Relaxed structures: R-3m As(0001) on P63/mmc MoSe2(0001)

3 cells of As(0001) on 4 of MoSe2(0001), with [1-100] along [11-20]; the film is strained by +1.5% and +1.5% in the plane and −3.1% along its normal. The learned potential PET-MAD placed the film on the substrate, for up to three pairs of terminations. DFT then relaxed up to 6 Å on each side of the interface, with the rest of the substrate held and the rest of the film rigid, and the same atoms of each slab alone.

The interface (As24Mo16Se32), relaxed in r2SCAN+rVV10:
72
Lattice="6.6199 0 0 -3.31 5.733 0 0 0 51.2" pbc="T T F"
Se 1.66 0.955 6.569
Se 4.97 0.955 6.569
Se 0.005 3.822 6.569
Se 3.315 3.822 6.569
Mo 0.003 1.91 8.223
Mo 3.313 1.91 8.223
Mo -1.652 4.777 8.223
Mo 1.658 4.777 8.223
Se 1.657 0.954 9.872
Se 4.967 0.954 9.872
Se 0.002 3.821 9.872
Se 3.312 3.821 9.872
Se 0 1.911 13.157
Se 3.31 1.911 13.157
Se -1.655 4.777 13.157
Se 1.655 4.777 13.157
Mo 1.655 0.956 14.816
Mo 4.965 0.956 14.816
Mo 0 3.822 14.816
Mo 3.31 3.822 14.816
Se 0 1.911 16.476
Se 3.31 1.911 16.476
Se -1.655 4.777 16.476
Se 1.655 4.777 16.476
Se 1.655 0.956 19.72
Se 4.965 0.956 19.72
Se 0 3.822 19.72
Se 3.31 3.822 19.72
Mo 0 1.911 21.379
Mo 3.31 1.911 21.379
Mo -1.655 4.777 21.379
Mo 1.655 4.777 21.379
Se 1.655 0.956 23.038
Se 4.965 0.956 23.038
Se 0 3.822 23.038
Se 3.31 3.822 23.038
Se -0.006 1.92 26.28
Se 3.306 1.908 26.278
Se -1.67 4.781 26.28
Se 1.646 4.779 26.282
Mo 1.647 0.96 27.937
Mo 4.965 0.957 27.937
Mo -0.013 3.831 27.939
Mo 3.298 3.818 27.937
Se -0.004 1.925 29.594
Se 3.312 1.902 29.588
Se -1.677 4.782 29.591
Se 1.646 4.778 29.6
As 6.045 0.741 32.929
As 2.734 2.706 32.939
As -0.524 4.583 32.932
As 1.644 0.759 34.189
As 4.958 2.672 34.193
As 1.647 4.587 34.252
As 3.857 0.769 36.446
As 0.547 2.679 36.446
As 3.858 4.591 36.446
As 6.058 0.759 37.698
As 2.748 2.67 37.698
As -0.562 4.581 37.698
As 1.645 0.757 39.9
As 4.955 2.668 39.9
As 1.645 4.579 39.9
As 3.853 0.759 41.157
As 0.543 2.67 41.157
As 3.853 4.581 41.157
As 6.065 0.761 43.375
As 2.755 2.672 43.375
As -0.555 4.583 43.375
As 1.652 0.761 44.648
As 4.962 2.672 44.648
As 1.652 4.583 44.648

The strained slab of R-3m As(0001) alone (As24), relaxed in r2SCAN+rVV10:
24
Lattice="6.6199 0 0 -3.31 5.733 0 0 0 25.6" pbc="T T F"
As 6.064 0.763 6.96
As 2.754 2.675 6.959
As -0.557 4.585 6.96
As 1.649 0.765 8.231
As 4.96 2.676 8.229
As 1.65 4.588 8.228
As 3.853 0.758 10.435
As 0.543 2.668 10.434
As 3.852 4.58 10.435
As 6.06 0.76 11.691
As 2.751 2.671 11.691
As -0.559 4.582 11.691
As 1.648 0.758 13.893
As 4.957 2.669 13.893
As 1.648 4.58 13.893
As 3.855 0.759 15.151
As 0.545 2.671 15.151
As 3.855 4.582 15.151
As 6.067 0.762 17.369
As 2.757 2.673 17.369
As -0.553 4.584 17.369
As 1.654 0.762 18.641
As 4.964 2.673 18.641
As 1.654 4.584 18.641
